Relaxed surfaces of K2Ti2O5 (C2/m)

Miller indices refer to the conventional cell with roughly a = 11.4 Å, b = 3.8 Å, c = 8.5 Å, beta = 122.5°. A slab's termination, or an adsorbate's site, needn't be the most stable one. Unless it was free, the lattice is the bulk crystal's, which may come from another functional.

A (11-1) slab (6 K, 15 O and 6 Ti atoms), relaxed in r2SCAN:
27
Lattice="5.9788 0 0 -0.6379 7.4598 0 0 0 24.7581" pbc="T T F"
O 0.988 6.53 7.816
K 0.121 1.433 7.958
O 4.224 6.099 8.648
Ti 2.543 6.925 8.724
O 3.462 1.162 8.906
O 0.212 3.901 8.903
Ti 0.004 5.562 9.19
K 3.205 3.65 9.632
O 1.701 6.189 10.203
O 5.453 5.6 11.197
K 4.564 0.429 11.551
O 4.502 2.942 12.071
Ti 1.191 6.02 12.126
O 2.89 5.286 12.379
Ti 4.59 4.553 12.632
O 1.916 0.171 12.687
K 1.855 2.684 13.207
O 0.328 4.973 13.561
O 4.08 4.383 14.555
K 2.576 6.923 15.126
Ti -0.202 5.011 15.568
O 2.957 1.951 15.852
O -0.41 6.672 15.855
Ti 3.238 3.648 16.034
O 1.557 4.474 16.11
K 0.319 1.68 16.8
O 4.793 4.043 16.942

A (001) slab (4 K, 10 O and 4 Ti atoms), relaxed in r2SCAN:
18
Lattice="3.8276 0 0 -1.9138 5.6642 0 0 0 27.2631" pbc="T T F"
O 0 1.63 7.8
K 0 5.368 7.916
Ti 0 1.802 9.487
O 1.914 2.028 9.992
O 0 0.026 10.115
O 0 3.694 10.116
Ti 1.914 3.894 10.661
K 1.914 0.425 12.291
O 1.914 3.944 12.366
O 1.914 0.4 14.897
K 1.914 3.919 14.972
Ti 1.914 0.45 16.602
O 0 0.65 17.147
O 0 4.318 17.148
O 1.914 2.316 17.271
Ti 0 2.543 17.776
K 1.914 4.64 19.347
O 0 2.715 19.463

A (110) slab (6 K, 15 O and 6 Ti atoms), relaxed in r2SCAN:
27
Lattice="5.9788 0 0 -1.8631 7.2515 0 0 0 25.6424" pbc="T T F"
K 4.177 5.318 7.697
O 1.649 0.449 8.195
O 3.479 2.949 8.424
Ti 3.187 1.304 8.827
O 4.815 0.384 9.077
Ti 0.613 0.336 9.831
O -1.07 5.938 10.238
O 2.333 1.257 10.481
K 4.579 3.461 10.981
K 1.858 6.045 11.122
O 0.091 1.211 11.611
O 1.901 3.642 12.114
Ti 1.83 1.947 12.274
O 3.528 1.391 12.821
Ti 5.227 0.835 13.368
O 3.292 6.391 13.528
O 0.987 1.57 14.031
K 3.336 3.988 14.521
K 0.614 6.572 14.662
O 4.723 1.524 15.161
O 0.285 4.095 15.405
Ti 0.465 2.446 15.811
O 2.242 2.398 16.565
Ti 3.87 1.478 16.815
O 1.714 7.084 17.218
O -0.571 2.333 17.447
K 1.016 4.715 17.945

A (110) slab (10 K, 25 O and 10 Ti atoms), relaxed in r2SCAN:
45
Lattice="5.9788 0 0 -1.8631 7.2515 0 0 0 32.7602" pbc="T T F"
K 4.108 5.447 7.687
O 1.657 0.565 8.19
O 3.47 3.06 8.427
Ti 3.197 1.409 8.818
O 4.831 0.501 9.041
Ti 0.618 0.438 9.826
O -1.102 6.036 10.216
O 2.375 1.309 10.495
K 4.707 3.564 10.901
K 1.92 6.196 11.122
O 0.091 1.301 11.59
O 1.732 3.79 11.967
Ti 1.826 2.11 12.203
O 3.587 1.818 12.838
Ti 5.202 1.08 13.398
O 3.137 6.643 13.58
O 1.012 1.74 13.95
K 3.303 4.118 14.395
K 0.703 6.822 14.804
O 4.832 1.802 15.243
O 0.668 4.267 15.479
Ti 0.605 2.577 15.738
O 2.303 2.086 16.38
Ti 4.001 1.595 17.022
O 2.075 7.157 17.281
O -0.226 2.37 17.518
K 2.04 4.602 17.956
K 1.303 0.054 18.365
O 3.595 2.433 18.811
O -0.394 4.781 19.18
Ti -0.596 3.092 19.363
O 1.019 2.354 19.923
Ti 2.78 2.063 20.558
O 2.874 0.382 20.793
O 4.516 2.871 21.171
K 0.823 5.228 21.638
K -0.101 0.608 21.859
O 2.231 2.863 22.265
O 3.845 5.387 22.545
Ti 3.989 3.735 22.934
O -0.225 3.671 23.72
Ti 1.409 2.763 23.942
O 1.136 1.112 24.333
O 2.949 3.607 24.571
K -1.365 5.977 25.073

A (20-1) slab (6 K, 15 O and 6 Ti atoms), relaxed in r2SCAN:
27
Lattice="3.8276 0 0 1.9138 7.2383 0 0 0 30.619" pbc="T T F"
O 3.828 6.718 7.674
Ti 1.914 6.406 8.178
O 1.914 4.829 8.818
K 1.914 2.19 8.984
O 3.828 0.251 9.673
K 3.828 5.175 10.668
O 3.828 2.649 11.181
Ti 3.828 0.97 11.426
O 1.914 0.473 11.708
O 3.828 0.568 13.362
Ti 1.914 0.121 13.671
O 3.828 5.7 14.052
K 3.828 3.139 14.471
O 1.914 1.033 15.309
K 1.914 6.165 16.148
O 1.914 3.604 16.567
Ti 1.914 1.945 16.948
O 3.828 1.498 17.257
O 1.914 1.593 18.911
Ti 3.828 1.095 19.193
O 1.914 6.656 19.438
K 1.914 4.13 19.951
O 3.828 1.815 20.946
K 3.828 7.114 21.635
O 3.828 4.475 21.8
Ti 3.828 2.898 22.441
O 1.914 2.586 22.945

A (100) slab (12 K, 30 O and 12 Ti atoms), relaxed in r2SCAN with the first 20 atoms held:
54
Lattice="7.6552 0 0 0 8.3381 0 0 0 30.0639" pbc="T T F"
O 1.914 5.387 12.615
O 5.741 5.387 12.615
K 0 7.491 13.422
K 3.828 7.491 13.422
O 0 4.406 14.368
O 3.828 4.406 14.368
Ti 1.914 4.961 14.445
Ti 5.741 4.961 14.445
O 0 1.365 14.803
O 3.828 1.365 14.803
O 1.914 6.458 15.261
O 5.741 6.458 15.261
Ti 0 2.862 15.619
Ti 3.828 2.862 15.619
O 1.914 3.417 15.696
O 5.741 3.417 15.696
K 1.914 0.332 16.642
K 5.741 0.332 16.642
O 0 2.436 17.449
O 3.828 2.436 17.449
O 0 0.277 7.916
K 1.808 1.975 8.721
K 5.847 1.974 8.721
O 2.023 7.104 9.341
O 5.632 7.105 9.341
Ti 0 7.773 9.419
Ti 3.828 7.589 9.7
O 3.827 0.899 10.182
O 2.017 4.048 10.169
O 5.638 4.047 10.169
O 0 0.725 10.598
O 0 6.045 10.655
Ti 1.875 5.634 10.764
Ti 5.78 5.634 10.763
O 3.828 6.337 11.03
K 0 3.043 11.894
K 3.827 3.049 11.88
K 1.914 4.78 18.17
K 5.742 4.774 18.184
O 5.741 1.485 19.034
Ti 0.039 2.189 19.3
Ti 3.789 2.189 19.301
O 1.914 1.778 19.409
O 1.914 7.098 19.466
O 3.93 3.775 19.895
O 7.552 3.775 19.895
O 5.742 6.924 19.882
Ti 5.741 0.234 20.364
Ti 1.914 0.05 20.645
O 3.937 0.718 20.723
O 7.546 0.718 20.723
K 0.106 5.848 21.343
K 3.722 5.848 21.343
O 1.914 7.545 22.148

A (11-2) slab (8 K, 20 O and 8 Ti atoms), relaxed in r2SCAN:
36
Lattice="5.9788 0 0 0.5873 9.2202 0 0 0 26.0323" pbc="T T F"
O 2.817 0.636 7.893
O 2.493 7.027 7.962
K 5.684 6.603 8.514
O 0.077 0.03 8.595
Ti 2.404 8.454 8.831
Ti 4.338 0.708 8.902
K 1.343 2.748 8.936
O 4.501 2.226 9.719
O 4.147 8.603 9.96
O 0.933 4.908 10.482
O 1.893 7.69 10.694
K 4.383 4.19 11.426
Ti 1.055 6.159 11.651
O 5.356 6.969 11.726
Ti 3.628 7.74 11.662
K 5.773 0.428 11.795
O 2.808 6.231 12.585
O 3.672 9.015 12.794
O 5.784 2.509 13.238
O 0.67 5.294 13.448
K 3.096 1.876 14.237
O 4.101 4.555 14.306
Ti 5.828 3.784 14.37
Ti 2.423 5.365 14.382
K 5.073 7.334 14.607
O 1.584 3.834 15.338
O 2.545 6.616 15.55
O 5.31 2.921 16.072
O 4.369 0.078 16.313
Ti 4.531 1.596 17.131
K 2.135 8.776 17.096
Ti 1.073 3.071 17.201
O 2.814 2.274 17.437
K 3.772 4.921 17.518
O 6.052 1.668 18.139
O 0.984 4.498 18.07

A (30-1) slab (12 K, 30 O and 12 Ti atoms), relaxed in r2SCAN with the first 18 atoms held:
54
Lattice="3.8276 0 0 0 21.4187 0 0 0 25.4292" pbc="T T F"
K 0 15.77 11.544
O 1.914 20.601 11.648
Ti 0 6.985 11.717
O 0 8.689 11.769
O 1.914 13.528 11.774
O 0 18.367 11.778
Ti 0 20.071 11.83
O 1.914 6.455 11.899
K 0 11.286 12.003
K 1.914 1.34 13.426
O 0 6.171 13.53
Ti 1.914 13.974 13.599
O 1.914 3.937 13.66
Ti 1.914 5.642 13.712
O 1.914 15.678 13.651
O 0 20.517 13.656
O 0 13.445 13.781
K 1.914 18.276 13.885
O 1.914 6.584 7.706
K 0 1.711 7.829
O 1.914 14.014 7.995
Ti 0 6.097 8.085
Ti 0 14.556 8.143
O 1.914 20.795 8.068
O 0 4.41 8.173
K 0 19.013 8.189
O 0 16.183 8.441
O 1.914 1.702 9.709
K 1.914 8.714 9.653
Ti 1.914 21.378 9.749
O 0 13.665 9.771
O 0 6.624 9.864
O 1.914 11.415 9.968
Ti 1.914 13.098 9.993
K 1.914 4.207 10.106
O 0 20.877 10.063
K 0 8.419 15.323
O 1.914 13.169 15.366
Ti 0 20.947 15.436
O 0 1.212 15.461
O 1.914 6.003 15.566
O 0 10.924 15.721
Ti 0 12.667 15.68
O 1.914 20.38 15.658
K 0 3.912 15.777
O 1.914 17.862 16.989
K 1.914 15.032 17.24
Ti 1.914 6.53 17.344
O 1.914 8.216 17.256
Ti 1.914 19.49 17.287
O 0 13.25 17.361
O 0 20.032 17.434
K 1.914 10.915 17.6
O 0 6.043 17.723
